Relaxed structures: amorphous SiO2/HfO2 with an oxide layer of 75% Mg and 25% Te

Each slab has the added oxide between SiO2 below and HfO2 above. Learned potentials melted, quenched and relaxed it. DFT then relaxed only its middle, for up to 12 steps.

A slab (Hf24Mg6O106Si24Te2), relaxed in r2SCAN:
162
Lattice="10.5 0 0 0 10.5 0 0 0 28" pbc="T T F"
O 4.016 4.548 5.029
O 1.372 5.433 5.148
O 9.2 5.596 5.101
O 5.059 8.904 5.11
O 6.581 5.103 5.235
O 3.246 7.139 5.208
O 7.426 7.683 5.274
O 7.062 10.428 5.347
O 5.934 2.507 5.393
O 8.515 2.015 5.496
O 2.529 9.743 5.487
Si 2.9 5.617 5.616
O 0.161 3.307 5.669
Si 5.436 4.038 5.7
Si 7.759 6.128 5.683
O 0.315 0.647 5.799
Si 0.003 4.905 5.822
Si 3.629 8.592 5.78
Si 6.535 8.962 5.776
Si 7.073 1.446 5.926
Si 9.963 1.967 6.199
Si 1.467 10.311 6.572
O 2.956 5.472 7.242
O 5.168 4.098 7.316
O 7.894 6.068 7.294
O 0.84 8.974 7.29
O 10.377 5.223 7.421
O 3.792 8.636 7.416
O 6.391 8.9 7.415
O 7.075 1.338 7.545
O 2.117 0.875 7.646
O 9.82 1.981 7.819
O 5.305 6.587 7.775
Si 4.356 5.309 8.04
O 4.625 1.343 8.124
Si 5.158 8.145 8.158
Si 9.157 5.873 8.274
Si 3.134 1.541 8.709
Si 6.093 1.634 8.789
O 9.641 7.336 8.756
Si 0.165 8.625 8.763
O 9.725 9.964 8.934
Si 9.827 1.047 9.151
O 2.844 3.082 9.175
O 6.483 3.095 9.413
O 8.677 4.832 9.42
O 4.002 5.212 9.585
O 5.035 8.281 9.741
O 6.053 0.575 10.041
O 1.173 8.403 9.965
O 3.014 0.775 10.147
O 0.564 1.417 10.115
O 8.559 1.417 10.083
Si 7.438 4.158 10.203
Si 3.026 4.144 10.489
O 6.541 5.36 10.793
O 1.925 5.253 11
Si 1.833 1.425 11.078
Mg 1.95 7.193 11.163
Si 4.943 8.184 11.321
O 8.002 3.435 11.542
Si 6.027 0.265 11.611
Si 8.445 1.89 11.619
O 2.149 2.911 11.636
O 4.298 4.033 11.656
O 3.486 8.814 11.799
O 6.117 9.145 11.899
Si 5.449 5.202 11.977
O 4.785 6.725 11.966
O 4.622 0.684 12.345
O 7.252 1.012 12.344
O 1.915 0.429 12.397
O 9.761 1.76 12.488
Si 3.347 10.2 12.67
Mg 1.375 4.534 12.798
O 1.654 6.802 13.192
O 5.842 4.786 13.45
Mg 4.425 3.489 13.73
Te 9.753 8.531 14.025
O 0.104 3.864 14.098
O 2.94 4.762 14.19
O 3.378 9.863 14.242
O 9.579 10.369 14.281
Hf 10.038 2.116 14.404
Te 3.071 6.608 14.414
O 4.193 2.171 15.17
O 8.262 8.297 15.168
O 0.71 8.375 15.155
Hf 2.981 0.754 15.618
O 1.182 1.646 15.626
Mg 8.123 10.427 15.618
O 8.431 1.923 15.671
O 2.504 6.803 16.285
O 6.817 9.729 16.91
O 6.323 4.302 17.039
O 9.757 6.781 17.036
O 2.772 9.45 16.983
O 2.743 4.091 17.097
Hf 0.929 7.962 17.142
O 9.74 9.425 17.103
Mg 4.564 3.055 17.168
O 9.862 3.784 17.205
O 6.203 7.151 17.182
Hf 8.021 7.944 17.318
Hf 1.199 2.896 17.393
Hf 7.764 2.917 17.364
Mg 4.506 8.146 17.465
O 3.181 1.543 17.553
O 6.017 1.817 17.717
O 8.321 1.276 18.518
Hf 6.48 0.15 18.61
O 0.892 1.24 18.553
Hf 9.783 5.358 18.58
Hf 6.155 5.57 18.578
O 1.138 6.498 18.621
Hf 2.68 0.007 18.696
Hf 9.81 0.007 18.735
Hf 2.836 5.339 18.673
O 4.312 6.648 18.71
O 8.042 6.48 18.805
O 4.611 9.636 18.968
O 1.088 3.982 19.15
O 8.074 3.997 19.099
O 4.555 4.082 19.113
O 1.073 9.193 19.059
O 8.067 9.215 19.135
O 2.818 5.182 20.765
O 6.32 5.184 20.765
O 9.819 5.182 20.764
O 2.817 10.435 20.777
O 6.32 10.433 20.774
O 9.817 10.434 20.779
O 2.819 2.654 20.964
O 6.316 2.655 20.965
O 9.817 2.655 20.966
O 2.818 7.908 20.969
O 6.317 7.907 20.968
O 9.818 7.907 20.969
Hf 1.068 3.769 21.246
Hf 4.567 3.768 21.248
Hf 8.066 3.769 21.247
Hf 1.068 9.022 21.261
Hf 4.569 9.02 21.259
Hf 8.068 9.021 21.26
Hf 2.818 1.185 22.359
Hf 6.317 1.183 22.358
Hf 9.816 1.187 22.36
Hf 2.817 6.43 22.351
Hf 6.317 6.43 22.351
Hf 9.817 6.429 22.351
O 1.067 5.134 22.721
O 4.569 5.134 22.721
O 8.07 5.135 22.721
O 1.069 10.388 22.736
O 4.572 10.386 22.733
O 8.066 10.388 22.735
O 1.068 2.33 22.776
O 4.566 2.328 22.779
O 8.066 2.33 22.777
O 1.068 7.574 22.78
O 4.566 7.574 22.781
O 8.066 7.575 22.78

A slab (Hf24Mg6O106Si24Te2), relaxed in r2SCAN:
162
Lattice="10.5 0 0 0 10.5 0 0 0 29" pbc="T T F"
O 4.233 2.712 5.526
O 6.726 3.791 5.456
O 1.91 1.123 5.915
O 9.252 4.657 5.952
Si 5.255 3.833 6.141
O 4.84 5.424 6.12
O 0.233 6.815 6.269
O 0.331 9.541 6.291
Si 3.357 1.663 6.442
Si 7.985 3.82 6.484
O 4.16 0.255 6.67
O 8.543 8.26 6.744
O 8.288 2.269 6.802
Si 10.364 5.351 6.907
Si 10.164 8.204 6.904
Si 1.011 0.326 7.017
O 1.026 4.237 7.05
O 6.202 9.382 7.144
O 4.175 7.852 7.276
Si 4.406 6.244 7.485
Si 4.647 9.438 7.523
O 10.489 1.35 7.722
O 2.946 2.609 7.723
O 5.408 3.419 7.738
Si 7.622 9.087 7.797
O 7.623 4.59 7.874
O 3.037 5.492 7.876
Si 8.918 1.454 8.04
Si 2.288 4.052 8.051
O 8.337 10.475 8.134
O 1.908 10.267 8.241
O 9.9 5.67 8.44
O 10.433 8.205 8.518
Si 6.268 4.406 8.727
O 5.475 5.844 8.694
O 4.267 9.809 9.064
O 7.386 8.302 9.183
O 8.599 2.178 9.438
Si 10.288 6.881 9.445
O 1.888 3.964 9.634
Si 2.816 10.355 9.598
O 6.56 3.777 10.165
O 2.957 1.261 10.274
O 1.077 6.378 10.311
Si 7.367 2.353 10.495
O 9.162 7.098 10.586
O 6.305 1.226 10.692
Si 7.826 7.988 10.681
Si 1.149 4.817 10.766
O 2.475 9.245 10.828
O 10.13 4.272 10.974
O 4.225 5.612 11.097
Mg 4.536 1.443 11.272
O 6.625 7.112 11.304
O 8.134 9.261 11.637
Si 5.189 6.632 11.778
O 8.129 2.68 11.895
Si 9.306 3.711 12.225
O 1.848 4.617 12.258
Si 3.184 9.122 12.268
O 4.37 7.945 12.39
Mg 3.878 4.417 12.582
O 3.916 0.048 12.669
O 8.443 5.004 12.831
O 4.097 2.517 13.032
O 5.609 5.608 13.133
Si 8.448 9.543 13.199
O 10.294 3.109 13.309
O 8.671 0.644 13.568
O 2.304 8.754 13.579
O 9.829 8.861 13.688
Si 3.471 1.216 13.808
Si 1.647 5.12 13.847
O 1.841 1.2 13.986
Te 7.093 4.977 14.123
O 3.134 5.688 14.105
O 7.158 9.164 14.11
O 0.399 5.978 14.186
Mg 3.672 7.5 14.335
Mg 0.887 9.92 14.302
O 7.712 6.599 14.655
Mg 9.641 7.217 14.718
O 1.772 3.848 14.941
Te 7.515 1.24 15.009
Hf 0.33 2.37 15.044
O 4.173 0.803 15.21
O 8.727 2.614 15.402
O 5.018 7.755 15.601
O 0.204 0.556 15.854
Hf 7.043 8.235 15.911
O 8.081 10.485 16.27
O 8.944 7.885 16.436
Hf 2.434 4.319 16.873
O 0.458 3.172 17.128
Hf 4.224 0.678 17.221
O 2.906 2.26 17.178
O 5.937 1.722 17.32
O 3.65 5.79 17.343
O 6.461 6.472 17.261
O 3.339 9.275 17.342
O 1.078 5.712 17.521
O 6.05 9.177 17.478
Hf 9.792 0.119 17.623
Hf 4.616 7.545 17.616
O 0.464 9.046 17.735
Mg 9.939 7.133 18
O 8.924 5.025 18.135
O 8.824 2.364 18.23
Si 9.796 3.668 18.238
O 8.309 0.059 18.968
Hf 6.954 1.961 19.008
O 2.711 4.032 18.984
Hf 7.164 5.791 18.975
Hf 2.001 9.273 18.991
O 3.104 0.574 19.109
Hf 1.909 2.177 19.085
Hf 2.116 6.002 19.221
O 8.322 7.489 19.177
O 3.205 7.637 19.228
Hf 7.07 9.067 19.219
O 0.529 0.61 19.291
O 6.324 3.886 19.409
O 5.728 7.353 19.544
O 5.813 0.362 19.634
O 0.232 3.687 19.577
O 0.649 7.353 19.628
O 1.705 2.159 21.217
O 6.955 2.161 21.216
O 1.703 5.649 21.218
O 6.954 5.651 21.218
O 1.701 9.15 21.214
O 6.951 9.155 21.212
O 4.428 2.151 21.416
O 9.676 2.153 21.41
O 4.425 5.649 21.417
O 9.675 5.652 21.414
O 4.423 9.147 21.41
O 9.674 9.153 21.404
Hf 0.289 0.402 21.696
Hf 5.537 0.399 21.698
Hf 0.292 3.902 21.7
Hf 5.542 3.901 21.704
Hf 0.288 7.402 21.697
Hf 5.537 7.399 21.7
Hf 2.953 2.148 22.804
Hf 8.203 2.151 22.8
Hf 2.951 5.646 22.805
Hf 8.203 5.652 22.803
Hf 2.95 9.145 22.801
Hf 8.202 9.151 22.796
O 1.655 0.403 23.17
O 4.095 0.394 23.223
O 6.906 0.405 23.169
O 9.347 0.399 23.221
O 1.658 3.901 23.178
O 4.101 3.897 23.23
O 6.909 3.904 23.179
O 9.351 3.9 23.224
O 1.654 7.398 23.173
O 4.096 7.399 23.228
O 6.907 7.406 23.171
O 9.347 7.405 23.222

A slab (Hf24Mg6O106Si24Te2), relaxed in r2SCAN:
162
Lattice="10.5 0 0 0 10.5 0 0 0 29" pbc="T T F"
O 2.177 1.953 5.172
O 4.917 3.121 5.434
O 10.025 1.533 5.59
O 7.594 2.522 5.687
O 1.139 9.95 5.692
O 7.888 10.375 5.819
Si 3.613 2.255 5.945
Si 1.027 1.058 5.951
O 4.228 0.771 6.119
Si 8.544 1.323 6.235
O 7.317 7.693 6.216
Si 6.32 3.353 6.271
O 6.665 4.953 6.279
O 0.892 7.412 6.431
O 9.104 5.886 6.552
O 3.289 8.769 6.57
Si 1.653 8.799 6.739
O 0.946 4.78 6.773
Si 7.343 9.203 6.819
Si 7.544 6.204 6.859
Si 0.102 6.146 7.081
Si 4.272 9.977 7.089
O 3.107 3.1 7.245
O 5.803 9.532 7.211
O 1.308 1.248 7.556
O 6.145 2.661 7.75
Si 2.081 4.221 7.781
O 8.712 1.345 7.88
O 3.034 5.487 8.136
O 8.376 9.32 8.1
O 1.35 9.315 8.281
O 7.179 6.339 8.438
O 3.615 0.023 8.474
Si 2.012 0.276 8.668
O 10.498 6.438 8.661
Si 8.544 0.18 9.004
O 5.292 4.531 8.975
Si 6.038 3.134 9.29
O 1.496 3.834 9.258
Si 4.138 5.559 9.283
O 4.808 7.017 9.383
O 7.2 0.569 9.74
Si 6.397 6.918 9.727
O 7.518 3.497 9.836
O 1.768 0.942 10.105
O 9.671 10.314 10.12
Si 10.302 6.289 10.244
O 6.72 8.328 10.424
O 5.259 2.4 10.519
Mg 5.579 0.482 10.577
O 9.241 5.158 10.58
Si 2.03 4.401 10.694
O 3.489 5.081 10.68
O 9.971 7.768 10.663
O 6.712 5.832 10.885
Si 7.8 4.619 10.951
O 1.099 5.701 11.103
Si 9.715 9.204 11.32
Si 1.532 1.602 11.584
O 2.174 3.118 11.658
O 10.493 1.954 11.986
Si 6.845 8.634 12.047
O 8.37 9.12 12.206
O 5.941 10 12.226
O 0.427 9.563 12.273
O 7.511 4.095 12.443
Mg 5.736 3.118 12.46
O 2.368 0.643 12.579
O 2.546 8.279 12.748
O 6.2 7.498 12.997
Mg 1.205 6.707 13.064
Si 1.812 9.67 13.12
O 9.723 6.63 13.165
Te 9.055 1.899 13.298
O 2.893 5.822 13.499
O 5.627 1.663 13.616
Mg 6.915 5.698 13.615
Mg 4.22 7.694 13.702
O 5.193 4.55 13.791
Si 5.789 0.102 13.859
O 9.747 0.442 14.147
O 4.481 9.736 14.237
Te 3.39 4.238 14.318
O 9.484 3.035 14.704
Si 9.461 6.794 14.74
O 1.71 9.753 14.722
O 7.109 10.163 14.659
O 8.048 6.022 15.211
O 9.301 8.323 15.224
O 0.365 6.201 15.368
O 4.034 7.655 15.719
Hf 8.857 10.117 15.776
Hf 3.28 9.571 15.906
O 3.204 4.818 16.064
O 4.168 0.693 16.593
O 0.067 0.82 16.644
O 7.807 1.273 16.757
Hf 9.612 2.633 16.824
O 5.729 4.741 16.945
Mg 6.425 2.854 17.117
Hf 4.313 6.207 17.154
O 0.556 3.868 17.265
O 8.131 3.892 17.323
Hf 0.683 5.787 17.303
Hf 7.518 5.772 17.286
O 9.384 6.72 17.53
O 2.338 6.894 17.544
O 6.064 7.263 17.467
O 9.04 9.583 17.824
O 2.402 9.659 17.808
O 5.925 9.867 18.247
Hf 0.724 0.4 18.537
Hf 4.167 0.466 18.58
Hf 7.602 0.362 18.666
O 5.869 1.907 18.736
O 2.355 1.605 18.827
O 9.486 1.783 18.788
Hf 9.318 7.883 19.219
O 4.201 6.411 19.259
Hf 2.341 7.947 19.267
Hf 5.886 8.071 19.327
O 0.634 6.329 19.392
O 7.619 6.298 19.352
O 0.563 8.997 19.436
O 4.046 9.028 19.601
O 7.679 8.95 19.787
O 0.65 3.632 20.336
O 7.649 3.647 20.334
O 4.123 3.686 20.285
O 0.597 1.061 20.559
O 7.635 1.131 20.558
O 4.19 1.171 20.578
Hf 2.392 2.628 20.717
Hf 5.873 2.681 20.745
Hf 9.402 2.655 20.761
O 5.876 7.084 21.145
O 9.389 7.081 21.15
O 2.374 7.085 21.151
Hf 0.646 5.547 21.349
Hf 7.651 5.548 21.347
Hf 4.146 5.551 21.348
O 2.395 4.562 21.846
O 5.896 4.564 21.845
O 2.379 9.655 21.827
O 5.885 9.657 21.816
O 9.379 9.651 21.83
O 9.395 4.558 21.855
Hf 0.625 0.254 22.375
Hf 4.126 0.256 22.364
Hf 7.628 0.256 22.376
O 2.385 1.592 22.53
O 5.884 1.592 22.532
O 9.386 1.588 22.548
Hf 2.382 7.987 22.956
Hf 5.883 7.992 22.951
Hf 9.385 7.984 22.958
O 0.636 6.733 23.094
O 4.136 6.737 23.088
O 7.636 6.739 23.085
O 0.631 9.174 23.676
O 4.138 9.178 23.668
O 7.625 9.177 23.676

A slab (Hf24Mg6O106Si24Te2), relaxed in r2SCAN:
162
Lattice="10.5 0 0 0 10.5 0 0 0 28" pbc="T T F"
O 7.251 0.693 5.031
O 4.544 0.043 5.114
O 0.292 7.362 5.061
O 9.718 9.804 5.146
O 1.915 9.595 5.186
O 3.735 7.748 5.256
O 5.562 2.706 5.504
O 0.119 4.393 5.479
Si 0.486 8.895 5.631
Si 3.477 9.357 5.636
Si 5.759 1.071 5.668
Si 8.717 0.44 5.762
O 9.642 1.796 5.761
O 4.323 5.068 5.761
Si 0.344 5.976 5.958
Si 3.5 6.407 6.218
Si 5.507 4.121 6.376
O 1.92 6.02 6.435
Si 10.071 3.192 6.473
O 6.832 5.11 6.508
O 9.479 6.137 6.887
O 8.721 3.647 7.238
O 8.28 10.356 7.234
O 5.866 0.78 7.264
O 0.529 8.757 7.265
O 3.595 9.379 7.265
Si 8.234 5.179 7.375
O 4.152 6.838 7.645
O 0.654 3.058 7.689
O 6.113 8.684 7.65
O 5.189 3.599 7.884
Si 6.819 10.139 7.917
Si 4.563 8.34 8.069
O 0.574 0.648 8.261
Si 0.458 9.596 8.637
Si 0.305 2.055 8.921
O 8.05 5.644 8.924
O 9.279 1.936 9.493
Si 5.545 3.571 9.455
O 9.6 9.338 9.483
O 7.082 10.337 9.482
O 4.235 8.617 9.635
O 1.631 9.073 9.641
O 7.112 3.296 9.84
O 1.293 2.446 10.123
O 4.655 2.409 10.105
O 5.087 5.04 10.05
O 7.532 7.867 10.122
Si 8.172 9.365 10.226
Si 8.145 6.396 10.366
Si 2.988 9.245 10.495
Si 8.527 2.922 10.557
O 3.202 0.32 10.758
O 9.783 4.024 10.764
O 9.574 6.624 11.094
Si 0.775 3.485 11.25
Si 4.193 1.462 11.338
O 1.993 4.631 11.341
O 7.162 5.613 11.445
Si 5.543 5.681 11.465
O 8.153 9.827 11.742
O 5.22 7.208 11.873
O 2.894 8.438 11.947
O 8.246 2.391 12.06
O 5.319 0.821 12.209
O 3.31 2.541 12.288
Si 3.106 4.162 12.445
Mg 7.169 0.858 12.489
O 4.655 4.774 12.551
O 0.605 2.841 12.701
Te 10.326 6.456 12.94
Mg 7.564 8.7 13.18
Te 4.303 8.203 13.304
O 9.025 5.116 13.435
Mg 9.367 3.138 13.552
O 9.133 7.724 13.588
O 2.495 4.388 13.917
Mg 2.171 2.229 13.974
O 2.035 0.364 14.125
O 3.683 6.754 14.23
O 7.196 10.292 14.171
O 6.691 7.466 14.407
Mg 4.494 4.9 14.829
Hf 8.121 6.341 14.992
O -0.001 6.28 15.095
O 7.218 2.362 15.221
O 3.879 2.912 15.345
O 10.39 3.16 15.267
O 6.739 4.866 15.292
Mg 1.202 4.709 15.375
Si 2 9.965 15.408
O 3.329 9.005 15.576
O 0.717 8.986 15.654
Hf 7.031 0.485 15.9
Si 6.987 3.575 16.237
O 2.026 0.552 16.74
O 4.628 5.758 16.659
O 5.163 0.742 16.77
O 8.891 0.97 16.799
O 1.821 5.983 16.852
O 8.798 6.685 16.934
Hf 0.291 7.488 16.909
Hf 3.577 7.464 16.923
Hf 3.64 2.216 17.083
Hf 10.208 2.54 17.105
O 1.711 3.202 17.083
O 8.371 3.806 17.124
O 5.814 3.388 17.354
O 7.198 9.55 17.401
O 2.034 8.333 17.925
O 4.842 8.39 18.049
O 10.187 9.043 18.221
Hf 1.814 4.754 18.512
Hf 5.109 5.018 18.459
Hf 8.841 5.331 18.482
Hf 1.567 10.14 18.525
Hf 5.377 10.195 18.487
Hf 8.712 10.336 18.469
O 3.589 3.625 18.622
O 10.369 3.907 18.587
O 3.483 0.668 18.909
O 0.021 1.052 18.885
O 0.074 6.354 18.923
O 6.942 5.865 18.959
O 3.445 6.177 18.968
O 6.99 0.898 19.084
O 1.74 5 20.626
O 5.239 4.998 20.624
O 8.736 5 20.627
O 5.238 10.247 20.625
O 8.736 10.25 20.622
O 1.741 10.25 20.623
O 1.74 2.276 20.819
O 5.238 2.273 20.819
O 8.738 2.276 20.818
O 1.738 7.525 20.817
O 5.238 7.522 20.819
O 8.738 7.524 20.818
Hf 3.488 1.159 21.11
Hf 6.988 1.159 21.109
Hf 10.488 1.162 21.106
Hf 3.487 6.409 21.107
Hf 6.987 6.409 21.11
Hf 10.487 6.41 21.11
Hf 1.74 3.745 22.21
Hf 5.239 3.744 22.208
Hf 8.739 3.745 22.209
Hf 1.739 8.995 22.206
Hf 5.239 8.993 22.208
Hf 8.739 8.995 22.206
O 3.488 2.595 22.637
O 6.989 2.595 22.635
O 10.488 2.597 22.634
O 3.489 5.036 22.581
O 6.986 5.036 22.582
O 10.488 5.038 22.583
O 3.487 7.844 22.632
O 6.988 7.845 22.635
O 10.488 7.848 22.634
O 3.488 10.286 22.582
O 6.989 10.286 22.581
O 10.487 10.288 22.576

A slab (Hf24Mg6O106Si24Te2), relaxed in r2SCAN:
162
Lattice="10.5 0 0 0 10.5 0 0 0 28" pbc="T T F"
O 6.674 5.241 5.036
O 9.338 4.465 5.177
O 5.724 2.921 5.28
O 8.583 6.984 5.266
O 5.652 0.36 5.41
O 3.814 4.537 5.491
O 0.122 8.522 5.508
O 7.84 9.416 5.504
O 0.932 2.723 5.553
Si 5.435 4.437 5.735
Si 8.158 5.497 5.666
O 5.369 8.294 5.656
O 1.144 0.239 5.751
O 3.397 1.702 5.843
O 3.029 6.829 5.872
Si 9.041 8.372 5.922
Si 5.002 1.686 6.026
Si 0.051 3.935 6.13
Si 6.322 9.556 6.07
Si 1.845 1.586 6.253
O 1.177 5.092 6.353
O 2.973 9.179 6.397
Si 1.333 9.261 6.354
Si 2.759 5.348 6.454
Si 4.019 7.942 6.488
O 5.596 4.886 7.297
O 8.157 5.403 7.293
O 9.838 3.473 7.525
O 8.956 8.503 7.544
O 5.412 1.902 7.571
O 6.14 9.698 7.688
O 1.737 1.59 7.873
O 4.577 7.365 7.925
O 0.969 8.95 7.911
O 3.217 5.222 8.037
Si 8.679 4.283 8.344
Si 4.744 5.787 8.35
O 9.903 0.354 8.606
Si 5.832 0.57 8.569
Si 9.995 9.21 8.556
O 7.448 3.324 8.802
Si 0.777 1.126 9.091
O 7.205 0.92 9.321
O 9.221 4.938 9.719
O 4.855 0.261 9.858
O 0.53 2.518 9.935
O 4.995 5.261 9.89
O 3.116 3.382 9.965
O 1.505 0.065 10.088
Si 7.212 2.367 10.052
O 9.996 8.822 10.105
O 5.681 2.747 10.497
Si 4.521 3.837 10.649
Si 1.658 3.424 10.684
O 1.079 4.931 10.876
Si 0.478 9.712 11.094
Si 9.895 5.22 11.18
Te 4.764 7.504 11.158
O 8.195 2.46 11.256
Si 5.057 0.274 11.507
O 9.847 6.687 11.702
O 10.257 0.389 11.899
O 6.296 6.847 11.906
O 4.456 9.308 11.943
O 6.585 0.202 12.045
O 1.296 8.724 12.029
O 1.837 2.709 12.144
O 4.173 3.909 12.24
O 3.334 6.961 12.231
O 4.057 1.275 12.328
Mg 1.246 6.75 12.266
O 9.677 4.21 12.455
Hf 9.594 2.102 12.59
Si 3.313 2.642 12.907
Mg 2.889 8.965 12.985
Si 7.343 10.363 13.511
Mg 7.24 7.213 13.629
O 8.089 8.94 13.656
O 8.448 1.027 13.82
O 0.641 6.345 14.151
O 10.37 2.704 14.394
O 5.521 7.706 14.366
O 6.062 0.1 14.534
O 3.053 2.712 14.455
O 2.996 8.581 14.771
O 0.487 9.71 14.846
Hf 10.244 4.684 14.855
O 8.598 6.191 15.01
Hf 10.076 7.959 15.011
Mg 10.225 0.962 15.309
Te 4.199 7.067 15.458
O 6.721 2.355 15.768
Si 5.869 0.988 15.86
O 1.203 4.411 16.309
O 1.482 0.999 16.446
O 8.751 8.291 16.439
Hf 1.995 9.439 16.377
O 4.347 1.247 16.481
Hf 2.616 2.867 16.474
O 9.261 4.231 16.645
O 0.806 7.815 16.604
O 5.747 6.647 16.747
O 4.083 4.118 16.807
O 9.219 1.077 16.994
O 3.804 8.293 16.958
Hf 7.875 6.513 17.123
O 6.434 0.142 17.179
Hf 7.927 2.79 17.308
Mg 8.085 9.69 17.593
O 7.09 4.718 17.796
O 1.369 2.759 18.284
Hf 0.086 4.324 18.257
O 7.142 7.972 18.333
O 1.417 9.746 18.314
Hf 0.29 0.902 18.405
Hf 5.195 4.347 18.394
Hf 5.067 1.024 18.534
Hf 5.174 7.878 18.455
O 6.476 2.477 18.612
O 9.58 6.214 18.575
Mg 0.091 8.152 18.56
O 3.982 2.658 18.948
O 9.359 2.833 18.909
O 4.308 6.131 18.975
O 4.363 9.703 18.991
O 9.418 9.807 18.977
O 5.367 0.947 20.587
O 0.118 0.956 20.591
O 0.112 4.465 20.588
O 5.361 4.451 20.582
O 5.368 7.946 20.59
O 0.12 7.97 20.599
O 2.837 0.954 20.783
O 8.088 0.955 20.787
O 2.832 4.454 20.774
O 8.084 4.46 20.781
O 2.838 7.957 20.786
O 8.09 7.959 20.793
Hf 3.948 2.705 21.064
Hf 9.197 2.709 21.068
Hf 3.952 6.203 21.065
Hf 9.202 6.209 21.078
Hf 3.953 9.704 21.07
Hf 9.206 9.709 21.082
Hf 1.364 0.958 22.176
Hf 6.613 0.952 22.174
Hf 1.364 4.457 22.171
Hf 6.61 4.453 22.17
Hf 1.37 7.959 22.181
Hf 6.615 7.951 22.178
O 0.064 2.716 22.542
O 5.313 2.704 22.54
O 5.317 6.197 22.543
O 5.318 9.7 22.548
O 2.507 2.708 22.593
O 7.755 2.705 22.593
O 0.071 6.213 22.551
O 2.514 6.203 22.592
O 7.76 6.202 22.602
O 0.069 9.717 22.562
O 2.513 9.709 22.599
O 7.76 9.705 22.604

A slab (Hf24Mg6O106Si24Te2), relaxed in r2SCAN:
162
Lattice="10.5 0 0 0 10.5 0 0 0 28" pbc="T T F"
O 9.456 5.36 5.015
O 6.75 5.894 5.036
O 4.896 7.964 5.01
O 4.37 0.25 5.311
O 0.571 7.324 5.311
O 1.628 4.806 5.397
O 2.514 9.02 5.412
O 4.18 5.397 5.469
Si 5.356 6.507 5.63
Si 4.083 9.208 5.735
O 6.089 2.103 5.778
O 3.513 2.834 5.756
Si 8.049 5.33 5.841
Si 0.357 5.767 5.75
O 0.042 10.028 5.765
Si 1.043 8.726 5.971
Si 4.574 1.642 6.129
Si 3.06 4.377 6.069
O 7.927 3.803 6.35
O 8.487 1.21 6.547
Si 7.349 2.369 6.758
Si 9.803 0.37 6.969
O 8.207 6.273 7.162
O 5.62 6.753 7.212
O 4.476 9.098 7.316
O 0.142 5.611 7.371
O 1.114 8.47 7.564
O 4.504 1.344 7.734
O 0.369 1.413 7.674
O 2.906 4.525 7.693
Si 4.758 7.742 8.15
O 9.441 9.755 8.098
O 6.78 2.412 8.294
Si 9.351 6.058 8.276
O 3.315 7.041 8.316
Si 0.017 8.71 8.722
Si 3.103 5.546 8.928
Si 5.457 1.745 8.98
O 9.673 7.372 9.138
O 8.875 4.841 9.194
Si 0.588 1.657 9.317
O 5.522 8.103 9.519
O 4.519 5.292 9.713
O 0.884 3.122 9.786
O 6.059 0.539 9.885
O 1.824 0.714 10.02
O 9.683 1.155 10.037
O 4.59 2.644 10.023
O 1.881 5.548 9.985
O 0.802 8.945 10.1
Si 8.353 4.692 10.701
O 3.448 9.119 10.716
Si 1.978 9.818 10.817
O 6.959 5.504 10.876
Si 4.909 8.438 10.987
O 8.241 3.157 11.145
Si 5.344 5.519 11.086
Te 0.683 6.405 11.326
Si 9.071 1.756 11.423
Si 6.338 0.455 11.492
Mg 1.242 3.255 11.642
O 9.517 5.446 11.585
Si 4.47 2.778 11.655
O 4.873 6.966 11.72
O 7.898 0.696 11.894
O 5.862 9.43 11.851
O 5.037 4.271 12.074
O 5.416 1.578 12.22
O 2.998 2.744 12.303
O 10.305 2.029 12.441
O 1.65 9.692 12.406
O 1.409 5.184 12.548
O 0.206 7.515 13.168
Si 1.028 8.876 13.677
Mg 2.767 3.338 14.209
Te 8.323 7.058 14.153
Mg 0.101 1.71 14.411
O 0.112 9.979 14.437
O 9.5 5.584 14.488
Hf 1.257 5.869 14.625
O 2.042 8.006 14.626
O 3.208 5.194 14.697
O 0.839 3.775 14.814
O 6.67 6.448 14.763
O 8.78 2.519 14.868
O 5.657 0.922 15.143
O 3.023 1.779 15.166
O 5.952 3.691 15.381
Hf 5.047 5.43 15.513
O 9.016 8.038 15.603
Si 4.243 1.097 15.885
Hf 7.123 2.083 15.862
Hf 9.508 4.06 16.038
O 0.381 1.17 16.431
O 4.358 7.207 16.42
Mg 2.824 8.52 16.369
Hf 9.92 9.852 16.434
O 3.849 10.151 16.526
O 0.801 5.918 16.623
O 8.043 0.279 16.799
O 8.423 5.555 16.901
O 1.016 8.927 17.158
O 8.026 3.152 17.28
O 4.618 1.855 17.374
Mg 9.622 7.024 17.355
O 4.707 4.957 17.472
O 0.018 3.57 17.77
O 9.169 8.739 18.133
Hf 0.95 1.81 18.214
Hf 4.652 7.036 18.347
O 5.953 8.802 18.306
Hf 1.19 5.066 18.539
Hf 4.467 10.323 18.493
Hf 7.758 4.698 18.634
O 3.346 8.606 18.598
Hf 7.641 9.879 18.573
O 2.382 3.384 18.661
Hf 4.498 3.44 18.701
O 2.605 0.691 19.029
Mg 1.503 9.147 19.016
O 6.209 0.743 19.131
O 9.951 0.885 19.065
O 9.862 5.928 19.077
O 2.828 6.137 19.064
O 6.408 6.194 19.077
O 6.335 3.451 19.198
O 1.037 4.794 20.7
O 4.543 4.795 20.702
O 8.037 4.791 20.703
O 1.036 10.044 20.7
O 4.546 10.044 20.701
O 8.037 10.042 20.704
O 1.036 2.067 20.892
O 4.539 2.069 20.894
O 8.036 2.067 20.9
O 1.038 7.318 20.892
O 4.541 7.319 20.895
O 8.039 7.317 20.897
Hf 2.788 0.955 21.183
Hf 6.287 0.951 21.189
Hf 9.786 0.952 21.186
Hf 2.789 6.205 21.183
Hf 6.289 6.202 21.187
Hf 9.787 6.203 21.185
Hf 1.038 3.538 22.282
Hf 4.538 3.538 22.284
Hf 8.037 3.538 22.287
Hf 1.04 8.788 22.282
Hf 4.542 8.788 22.284
Hf 8.04 8.787 22.286
O 2.786 2.39 22.707
O 6.285 2.388 22.714
O 9.789 2.39 22.711
O 2.787 4.831 22.653
O 6.287 4.828 22.661
O 9.786 4.83 22.658
O 2.789 7.641 22.709
O 6.29 7.637 22.713
O 9.791 7.64 22.71
O 2.789 10.081 22.652
O 6.289 10.078 22.662
O 9.788 10.08 22.659
